Relaxed crystal structures

Gd4SiS3 (R-3m), relaxed in r2SCAN:
{"group": "R-3m", "cell": {"a": 4.026, "c": 39.354}, "sites": [["Si", "3a", 0, 0, 0], ["Gd", "6c", 0, 0, 0.1271], ["S", "6c", 0, 0, 0.2473], ["Gd", "6c", 0, 0, 0.3751], ["S", "3b", 0, 0, 0.5]]}
